Relaxed surfaces of BaSr2Au8Sn3 (Pnnm)

Miller indices refer to the conventional cell with roughly a = 14.4 Å, b = 9.8 Å, c = 4.7 Å. A slab's termination, or an adsorbate's site, needn't be the most stable one. Unless it was free, the lattice is the bulk crystal's, which may come from another functional.

A (100) slab with CO2H added as an adsorbate (32 Au, 4 Ba, 1 C, 1 H, 2 O, 12 Sn and 8 Sr atoms), relaxed in r2SCAN with the first 28 atoms held:
60
Lattice="9.4489 0 0 0 9.6823 0 0 0 28.7004" pbc="T T F"
Sr 0 0.15 6.777
Sr 4.724 0.15 6.777
Sn 0 6.342 6.765
Sn 4.724 6.342 6.765
Au 0 3.686 7.357
Au 4.724 3.686 7.357
Au 2.362 7.662 7.442
Au 7.087 7.662 7.442
Au 2.362 2.11 7.687
Au 7.087 2.11 7.687
Ba 2.362 4.931 9.42
Ba 7.087 4.931 9.42
Au 0 7.59 9.372
Au 4.724 7.59 9.372
Au 0 1.756 9.544
Au 4.724 1.756 9.544
Sn 2.362 9.584 9.477
Sn 7.087 9.584 9.477
Au 2.362 2.128 11.344
Au 7.087 2.128 11.344
Au 2.362 7.646 11.498
Au 7.087 7.646 11.498
Au 0 6.073 11.794
Au 4.724 6.073 11.794
Sn 0 3.342 11.956
Sn 4.724 3.342 11.956
Sr 0 9.619 12.298
Sr 4.724 9.619 12.298
Sr 2.368 4.787 13.891
Sr 7.081 4.786 13.891
Sn 2.366 8.175 14.254
Sn 7.084 8.174 14.254
Au 2.369 1.245 14.397
Au 7.08 1.244 14.398
Au 0 2.831 14.676
Au 4.724 2.835 14.709
Au 0.001 6.961 14.873
Au 4.724 6.973 14.91
Ba 0.003 0.162 16.715
Sn 0.001 4.703 16.731
Au 7.07 6.55 16.673
Au 2.383 6.553 16.675
Ba 4.724 0.132 16.763
Au 2.387 2.774 16.838
Au 7.067 2.773 16.837
Sn 4.726 4.725 16.783
Au 0.002 7.026 18.296
Au 4.726 6.976 18.466
Au 0.002 2.781 18.735
Au 4.727 2.836 18.813
Au 2.353 8.551 18.791
Au 7.098 8.553 18.786
Sn 2.366 1.505 19.427
Sn 7.086 1.505 19.425
Sr 2.289 5.061 19.663
Sr 7.166 5.062 19.663
O 1.134 5.385 21.693
O 8.35 5.385 21.675
C 0.013 5.492 22.245
H 0.004 5.697 23.329

A (321) slab (64 Au, 8 Ba, 24 Sn and 16 Sr atoms), relaxed in r2SCAN with the first 54 atoms held:
112
Lattice="13.5288 0 0 -3.6298 17.6819 0 0 0 25.9738" pbc="T T F"
Sn -1.266 12.48 10.775
Au 0.797 3.324 10.851
Au 9.212 6.471 10.991
Au 11.538 2.742 11.15
Au 9.739 11.481 11.099
Au 9.773 0.246 11.329
Au 7.958 9.014 11.278
Sr 1.437 14.421 11.325
Sr 3.348 5.527 11.402
Au 5.274 2.369 11.486
Ba 0 0 11.602
Sn 6.764 0 11.602
Au 6.423 6.389 11.641
Ba -1.815 8.841 11.602
Sn 4.95 8.841 11.602
Au 3.476 11.293 11.564
Au 4.625 15.313 11.718
Sr 6.551 12.155 11.802
Sr 8.462 3.261 11.879
Au 1.941 8.668 11.926
Au 0.126 17.436 11.876
Au 0.16 6.2 12.105
Au -1.639 14.94 12.054
Au 0.687 11.211 12.214
Sn 11.165 5.202 12.429
Au 9.102 14.358 12.354
Sn 2.751 2.406 12.535
Sn 3.849 13.336 13.439
Sn 8.963 10.54 13.545
Au 11.027 1.385 13.62
Au 5.912 4.532 13.76
Au 8.238 0.802 13.919
Au 6.44 9.542 13.868
Au 4.658 7.075 14.047
Sr -1.863 12.482 14.095
Au 2.843 15.988 14.098
Sr 0.048 3.587 14.172
Au 1.975 0.43 14.256
Au 0.176 9.353 14.333
Au 3.123 4.45 14.41
Sn 1.65 6.901 14.372
Ba 8.414 6.901 14.372
Sn -0.165 15.742 14.372
Ba 6.599 15.742 14.372
Au 1.325 13.373 14.488
Sr 5.162 1.321 14.648
Sr 3.252 10.215 14.572
Au -3.173 15.497 14.645
Au -1.358 6.728 14.696
Au 8.591 13.001 14.824
Au 10.389 4.261 14.875
Au 10.917 9.271 14.983
Au 5.802 12.418 15.123
Sn 7.865 3.263 15.199
Sn 2.141 14.587 7.648
Sn -2.97 17.17 7.646
Au 3.895 5.442 8.413
Au 1.242 4.496 8.453
Au -0.973 8.392 8.458
Sr 4.865 16.367 8.469
Au -0.039 1.938 8.596
Sr 6.788 7.449 8.631
Au -0.151 13.615 8.59
Ba 1.552 10.771 8.738
Ba 3.367 1.764 8.751
Sn 8.168 10.699 8.837
Au -2.206 10.818 8.779
Sn 10.153 1.829 8.858
Au 8.658 4.177 8.89
Sr 9.873 14.03 8.931
Au 8.117 17.231 8.865
Sr 11.677 5.246 9.003
Au 9.832 8.347 8.951
Au 6.647 13.107 8.973
Au 3.681 8.202 9.201
Au 5.287 10.557 9.266
Au 1.771 16.777 9.279
Au 7.316 1.556 9.37
Sn 1.147 7.094 9.418
Au 3.837 13.208 9.357
Au -1.179 16.257 9.533
Sn 6.038 4.292 9.626
Sn 7.184 15.304 10.599
Sn 12.944 0.439 15.375
Sn 0.562 11.451 16.347
Au 4.149 17.167 16.441
Au 2.762 2.535 16.617
Sn 5.453 8.648 16.555
Au -0.717 14.186 16.604
Au 1.312 5.186 16.708
Au 1.199 16.647 16.695
Au 2.918 7.54 16.773
Sr 10.255 1.712 17.043
Au -0.048 2.635 17.001
Au 10.296 7.395 17.023
Sr 8.451 10.496 16.971
Sn 11.96 5.044 17.137
Au -2.058 11.565 17.084
Sn 9.976 13.913 17.116
Au 8.382 16.193 17.109
Au 8.805 4.924 17.195
Ba 5.047 4.971 17.235
Ba 3.232 13.979 17.223
Sr -0.188 8.293 17.343
Au 6.75 2.127 17.384
Au 6.638 13.805 17.378
Au 7.573 7.35 17.516
Au 5.357 11.247 17.521
Sr -1.895 17.057 17.505
Au 2.704 10.301 17.561
Sn 4.458 1.155 18.326
Sn 5.94 16.254 18.328

A (321) slab (64 Au, 8 Ba, 24 Sn and 16 Sr atoms), relaxed in r2SCAN with the first 56 atoms held:
112
Lattice="13.5288 0 0 -3.6298 17.6819 0 0 0 25.9738" pbc="T T F"
Sn 2.141 14.587 6.398
Sn -2.97 17.17 6.396
Au 1.242 4.496 7.203
Au 3.895 5.442 7.163
Au -0.973 8.392 7.208
Sr 4.865 16.367 7.219
Au -0.039 1.938 7.346
Au -0.151 13.615 7.34
Sr 6.788 7.449 7.381
Ba 3.367 1.764 7.501
Au -2.206 10.818 7.529
Ba 1.552 10.771 7.488
Sn 10.153 1.829 7.608
Au 8.658 4.177 7.64
Sn 8.168 10.699 7.587
Au 8.117 17.231 7.615
Au 9.832 8.347 7.701
Au 6.647 13.107 7.723
Sr 9.873 14.03 7.681
Sr 11.677 5.246 7.753
Au 3.681 8.202 7.951
Au 5.287 10.557 8.016
Au 1.771 16.777 8.029
Au 7.316 1.556 8.12
Au 3.837 13.208 8.107
Sn 1.147 7.094 8.168
Au -1.179 16.257 8.283
Sn 6.038 4.292 8.376
Sn 7.184 15.304 9.349
Sn -1.266 12.48 9.525
Au 0.797 3.324 9.601
Au 9.212 6.471 9.741
Au 9.739 11.481 9.849
Au 11.538 2.742 9.9
Au 7.958 9.014 10.028
Au 9.773 0.246 10.079
Sr 1.437 14.421 10.075
Au 5.274 2.369 10.236
Sr 3.348 5.527 10.152
Au 3.476 11.293 10.314
Ba 0 0 10.352
Sn 6.764 0 10.352
Au 6.423 6.389 10.391
Ba -1.815 8.841 10.352
Sn 4.95 8.841 10.352
Au 4.625 15.313 10.468
Sr 8.462 3.261 10.629
Sr 6.551 12.155 10.552
Au 0.126 17.436 10.626
Au 1.941 8.668 10.676
Au -1.639 14.94 10.804
Au 0.16 6.2 10.855
Au 0.687 11.211 10.964
Au 9.102 14.358 11.104
Sn 11.165 5.202 11.179
Sn 2.751 2.406 11.285
Sn 3.852 13.355 12.184
Sn 8.895 10.479 12.348
Au 10.989 1.409 12.434
Au 5.985 4.546 12.524
Au 8.204 0.75 12.659
Sr 0.083 3.58 12.804
Sr -1.817 12.39 12.804
Au 6.321 9.523 12.882
Au 4.748 7.074 12.964
Sn -0.118 15.813 13.018
Au 2.932 15.984 12.98
Au 1.929 0.458 13.064
Ba 8.421 6.916 13.101
Sn 1.578 7.002 13.071
Ba 6.624 15.777 13.115
Au 3.21 4.507 13.161
Au 0.068 9.454 13.216
Sr 3.189 10.215 13.217
Au 1.389 13.366 13.342
Sr 5.139 1.417 13.414
Au -3.13 15.483 13.384
Au -1.319 6.737 13.477
Au 8.708 13.002 13.616
Au 10.582 4.236 13.686
Au 5.923 12.459 13.654
Sn 8.015 3.256 13.893
Au 10.839 9.287 13.935
Sn 12.931 0.444 14.147
Sn 0.599 11.488 15.198
Au -0.679 14.206 15.236
Au 4.239 17.25 15.253
Au 2.819 2.581 15.388
Au 1.349 5.173 15.383
Au 1.266 16.691 15.377
Au 2.894 7.518 15.459
Sn 5.366 8.719 15.485
Au 0.014 2.638 15.694
Au 10.277 7.262 15.822
Sr 8.427 10.541 15.781
Au -2.054 11.526 15.842
Au 8.447 16.155 15.84
Sr 10.322 1.765 15.895
Sn 12.058 5.043 15.917
Sn 10.099 13.927 15.885
Au 8.674 4.902 15.962
Ba 5.085 5.014 16.013
Au 6.675 13.843 16.03
Ba 3.287 14.046 16.003
Au 6.872 2.243 16.135
Sr -0.189 8.297 16.142
Au 5.392 11.394 16.146
Au 2.797 10.292 16.243
Sr -1.815 17.095 16.223
Au 7.563 7.407 16.288
Sn 4.578 1.191 17.031
Sn 6.029 16.274 17.093

A (321) slab with CO2H added as an adsorbate (64 Au, 8 Ba, 1 C, 1 H, 2 O, 24 Sn and 16 Sr atoms), relaxed in r2SCAN with the first 56 atoms held:
116
Lattice="13.5288 0 0 -3.6298 17.6819 0 0 0 25.9738" pbc="T T F"
Sn 2.141 14.587 6.398
Sn -2.97 17.17 6.396
Au 1.242 4.496 7.203
Au 3.895 5.442 7.163
Au -0.973 8.392 7.208
Sr 4.865 16.367 7.219
Au -0.039 1.938 7.346
Au -0.151 13.615 7.34
Sr 6.788 7.449 7.381
Ba 3.367 1.764 7.501
Au -2.206 10.818 7.529
Ba 1.552 10.771 7.488
Sn 10.153 1.829 7.608
Au 8.658 4.177 7.64
Sn 8.168 10.699 7.587
Au 8.117 17.231 7.615
Au 9.832 8.347 7.701
Au 6.647 13.107 7.723
Sr 9.873 14.03 7.681
Sr 11.677 5.246 7.753
Au 3.681 8.202 7.951
Au 5.287 10.557 8.016
Au 1.771 16.777 8.029
Au 7.316 1.556 8.12
Au 3.837 13.208 8.107
Sn 1.147 7.094 8.168
Au -1.179 16.257 8.283
Sn 6.038 4.292 8.376
Sn 7.184 15.304 9.349
Sn -1.266 12.48 9.525
Au 0.797 3.324 9.601
Au 9.212 6.471 9.741
Au 9.739 11.481 9.849
Au 11.538 2.742 9.9
Au 7.958 9.014 10.028
Au 9.773 0.246 10.079
Sr 1.437 14.421 10.075
Au 5.274 2.369 10.236
Sr 3.348 5.527 10.152
Au 3.476 11.293 10.314
Ba 0 0 10.352
Sn 6.764 0 10.352
Au 6.423 6.389 10.391
Ba -1.815 8.841 10.352
Sn 4.95 8.841 10.352
Au 4.625 15.313 10.468
Sr 8.462 3.261 10.629
Sr 6.551 12.155 10.552
Au 0.126 17.436 10.626
Au 1.941 8.668 10.676
Au -1.639 14.94 10.804
Au 0.16 6.2 10.855
Au 0.687 11.211 10.964
Au 9.102 14.358 11.104
Sn 11.165 5.202 11.179
Sn 2.751 2.406 11.285
Sn 3.855 13.36 12.179
Sn 8.872 10.463 12.342
Au 10.989 1.413 12.439
Au 5.983 4.524 12.514
Au 8.2 0.734 12.654
Sr 0.086 3.579 12.802
Sr -1.834 12.349 12.834
Au 6.285 9.531 12.863
Au 2.907 15.979 12.945
Au 1.94 0.456 13.034
Au 4.748 7.054 12.971
Ba 8.367 6.887 13.081
Sn 1.556 7.026 13.074
Sn -0.108 15.774 13.084
Ba 6.633 15.785 13.136
Au 3.218 4.508 13.164
Sr 3.159 10.216 13.221
Au 0.008 9.473 13.286
Au 1.405 13.34 13.343
Au -3.1 15.52 13.335
Sr 5.135 1.407 13.416
Au -1.289 6.677 13.515
Au 8.698 12.961 13.592
Au 10.579 4.217 13.684
Au 5.909 12.471 13.664
Au 10.783 9.167 13.82
Sn 8.017 3.236 13.881
Sn 12.94 0.432 14.137
Sn 0.589 11.49 15.197
Au -0.775 14.093 15.21
Au 4.196 17.268 15.236
Au 2.843 2.585 15.389
Au 1.364 5.183 15.363
Au 2.931 7.548 15.436
Au 1.274 16.702 15.396
Sn 5.41 8.748 15.473
Au 0.047 2.609 15.685
Au 10.285 7.143 15.72
Sr 8.521 10.614 15.842
Sn 9.97 14.046 15.794
Sr 10.323 1.744 15.89
Sn 12.089 4.981 15.935
Au 8.379 16.265 15.93
Au 8.615 4.86 15.987
Ba 5.075 5.034 16.033
Ba 3.281 14.032 16.007
Au 6.678 13.87 16.053
Au 6.876 2.294 16.157
Au 2.824 10.34 16.236
Au 5.445 11.4 16.158
Sr -1.798 17.105 16.2
Au 7.607 7.43 16.261
Sr -0.144 8.26 16.269
Au -1.9 11.869 16.42
Sn 4.6 1.208 17.047
Sn 5.934 16.284 17.107
C 11.202 10.23 17.63
O -1.531 9.373 18.008
O 9.883 10.017 17.991
H 9.834 9.143 18.427

A (321) slab with CO2H added as an adsorbate (64 Au, 8 Ba, 1 C, 1 H, 2 O, 24 Sn and 16 Sr atoms), relaxed in r2SCAN with the first 56 atoms held:
116
Lattice="13.5288 0 0 -3.6298 17.6819 0 0 0 25.9738" pbc="T T F"
Sn 2.141 14.587 6.398
Sn -2.97 17.17 6.396
Au 1.242 4.496 7.203
Au 3.895 5.442 7.163
Au -0.973 8.392 7.208
Sr 4.865 16.367 7.219
Au -0.039 1.938 7.346
Au -0.151 13.615 7.34
Sr 6.788 7.449 7.381
Ba 3.367 1.764 7.501
Au -2.206 10.818 7.529
Ba 1.552 10.771 7.488
Sn 10.153 1.829 7.608
Au 8.658 4.177 7.64
Sn 8.168 10.699 7.587
Au 8.117 17.231 7.615
Au 9.832 8.347 7.701
Au 6.647 13.107 7.723
Sr 9.873 14.03 7.681
Sr 11.677 5.246 7.753
Au 3.681 8.202 7.951
Au 5.287 10.557 8.016
Au 1.771 16.777 8.029
Au 7.316 1.556 8.12
Au 3.837 13.208 8.107
Sn 1.147 7.094 8.168
Au -1.179 16.257 8.283
Sn 6.038 4.292 8.376
Sn 7.184 15.304 9.349
Sn -1.266 12.48 9.525
Au 0.797 3.324 9.601
Au 9.212 6.471 9.741
Au 9.739 11.481 9.849
Au 11.538 2.742 9.9
Au 7.958 9.014 10.028
Au 9.773 0.246 10.079
Sr 1.437 14.421 10.075
Au 5.274 2.369 10.236
Sr 3.348 5.527 10.152
Au 3.476 11.293 10.314
Ba 0 0 10.352
Sn 6.764 0 10.352
Au 6.423 6.389 10.391
Ba -1.815 8.841 10.352
Sn 4.95 8.841 10.352
Au 4.625 15.313 10.468
Sr 8.462 3.261 10.629
Sr 6.551 12.155 10.552
Au 0.126 17.436 10.626
Au 1.941 8.668 10.676
Au -1.639 14.94 10.804
Au 0.16 6.2 10.855
Au 0.687 11.211 10.964
Au 9.102 14.358 11.104
Sn 11.165 5.202 11.179
Sn 2.751 2.406 11.285
Sn 3.863 13.36 12.177
Au 10.994 1.414 12.441
Sn 8.867 10.465 12.354
Au 5.985 4.53 12.518
Au 8.204 0.735 12.654
Sr 0.085 3.581 12.806
Sr -1.836 12.34 12.824
Au 6.284 9.527 12.858
Au 1.942 0.452 13.031
Au 4.741 7.055 12.99
Au 2.927 15.986 12.952
Ba 8.368 6.887 13.082
Sn 1.562 7.021 13.078
Sn -0.123 15.772 13.102
Ba 6.642 15.785 13.131
Au 3.217 4.51 13.164
Au 0.016 9.472 13.248
Sr 3.168 10.214 13.218
Au 1.418 13.378 13.34
Au -3.106 15.502 13.35
Sr 5.137 1.42 13.412
Au -1.285 6.684 13.509
Au 8.705 12.956 13.609
Au 10.584 4.233 13.695
Au 5.917 12.464 13.657
Au 10.785 9.168 13.826
Sn 8.027 3.235 13.878
Sn 12.949 0.437 14.143
Sn 0.626 11.498 15.162
Au -0.778 14.046 15.207
Au 4.233 17.278 15.243
Au 2.837 2.587 15.387
Au 1.359 5.19 15.368
Au 1.325 16.726 15.375
Au 2.887 7.562 15.464
Sn 5.39 8.739 15.464
Au 0.039 2.622 15.689
Au 10.27 7.145 15.733
Sn 10.01 14 15.815
Sr 10.336 1.756 15.895
Sn 12.099 5.012 15.948
Sr 8.495 10.597 15.904
Au 8.421 16.23 15.907
Au 8.608 4.852 15.992
Ba 5.06 5.039 16.036
Au 6.688 13.861 16.043
Ba 3.304 14.046 16.01
Au 5.425 11.401 16.147
Au 6.88 2.306 16.158
Au 7.579 7.407 16.25
Sr -0.219 8.345 16.219
Au 2.822 10.328 16.243
Sr -1.772 17.083 16.187
Au -1.823 11.742 16.387
Sn 4.603 1.216 17.041
Sn 5.983 16.285 17.1
C 10.914 10.303 17.668
O 9.748 10.147 18.014
O -1.716 9.373 18.187
H 11.281 8.771 18.742

A (321) slab with CO2H added as an adsorbate (64 Au, 8 Ba, 1 C, 1 H, 2 O, 24 Sn and 16 Sr atoms), relaxed in r2SCAN with the first 56 atoms held:
116
Lattice="13.5288 0 0 -3.6298 17.6819 0 0 0 25.9738" pbc="T T F"
Sn 2.141 14.587 6.398
Sn -2.97 17.17 6.396
Au 1.242 4.496 7.203
Au 3.895 5.442 7.163
Au -0.973 8.392 7.208
Sr 4.865 16.367 7.219
Au -0.039 1.938 7.346
Au -0.151 13.615 7.34
Sr 6.788 7.449 7.381
Ba 3.367 1.764 7.501
Au -2.206 10.818 7.529
Ba 1.552 10.771 7.488
Sn 10.153 1.829 7.608
Au 8.658 4.177 7.64
Sn 8.168 10.699 7.587
Au 8.117 17.231 7.615
Au 9.832 8.347 7.701
Au 6.647 13.107 7.723
Sr 9.873 14.03 7.681
Sr 11.677 5.246 7.753
Au 3.681 8.202 7.951
Au 5.287 10.557 8.016
Au 1.771 16.777 8.029
Au 7.316 1.556 8.12
Au 3.837 13.208 8.107
Sn 1.147 7.094 8.168
Au -1.179 16.257 8.283
Sn 6.038 4.292 8.376
Sn 7.184 15.304 9.349
Sn -1.266 12.48 9.525
Au 0.797 3.324 9.601
Au 9.212 6.471 9.741
Au 9.739 11.481 9.849
Au 11.538 2.742 9.9
Au 7.958 9.014 10.028
Au 9.773 0.246 10.079
Sr 1.437 14.421 10.075
Au 5.274 2.369 10.236
Sr 3.348 5.527 10.152
Au 3.476 11.293 10.314
Ba 0 0 10.352
Sn 6.764 0 10.352
Au 6.423 6.389 10.391
Ba -1.815 8.841 10.352
Sn 4.95 8.841 10.352
Au 4.625 15.313 10.468
Sr 8.462 3.261 10.629
Sr 6.551 12.155 10.552
Au 0.126 17.436 10.626
Au 1.941 8.668 10.676
Au -1.639 14.94 10.804
Au 0.16 6.2 10.855
Au 0.687 11.211 10.964
Au 9.102 14.358 11.104
Sn 11.165 5.202 11.179
Sn 2.751 2.406 11.285
Sn 3.852 13.354 12.177
Au 10.985 1.412 12.433
Sn 8.866 10.487 12.396
Au 5.982 4.535 12.519
Au 8.195 0.734 12.665
Sr 0.081 3.583 12.798
Sr -1.822 12.407 12.791
Au 6.294 9.519 12.858
Au 4.744 7.059 12.985
Sn -0.11 15.826 13.011
Au 2.932 15.98 12.978
Au 1.93 0.465 13.058
Ba 8.392 6.906 13.074
Sn 1.546 7.012 13.091
Ba 6.634 15.779 13.118
Au 3.216 4.51 13.16
Sr 3.177 10.203 13.206
Au 0.038 9.436 13.291
Au 1.394 13.384 13.345
Sr 5.138 1.407 13.421
Au -3.111 15.491 13.38
Au -1.329 6.762 13.506
Au 5.915 12.467 13.643
Au 8.691 12.984 13.644
Au 10.583 4.223 13.679
Sn 8.02 3.235 13.868
Au 10.806 9.293 13.936
Sn 12.935 0.448 14.138
Sn 0.64 11.482 15.162
Au -0.662 14.272 15.248
Au 4.22 17.25 15.262
Au 2.826 2.583 15.38
Au 1.34 5.189 15.361
Au 1.275 16.678 15.393
Au 2.867 7.559 15.475
Sn 5.386 8.73 15.469
Au 0.029 2.628 15.689
Au 10.231 7.152 15.711
Au -1.994 11.671 15.75
Sn 10.073 14.009 15.85
Sr 10.32 1.744 15.893
Sn 12.07 5.014 15.909
Au 8.413 16.227 15.876
Au 8.625 4.823 15.987
Ba 5.038 5.03 16.037
Au 6.746 13.843 16.023
Ba 3.319 14.003 16.007
Au 5.503 11.384 16.13
Au 6.884 2.3 16.151
Au 2.864 10.333 16.226
Sr 8.621 10.443 16.168
Sr -1.81 17.14 16.231
Au 7.539 7.345 16.256
Sr -0.322 8.369 16.382
Sn 4.609 1.202 17.024
Sn 5.987 16.249 17.102
O 9.868 10.009 18.135
O -1.613 9.102 18.228
C 10.86 9.543 18.744
H 10.801 9.519 19.846
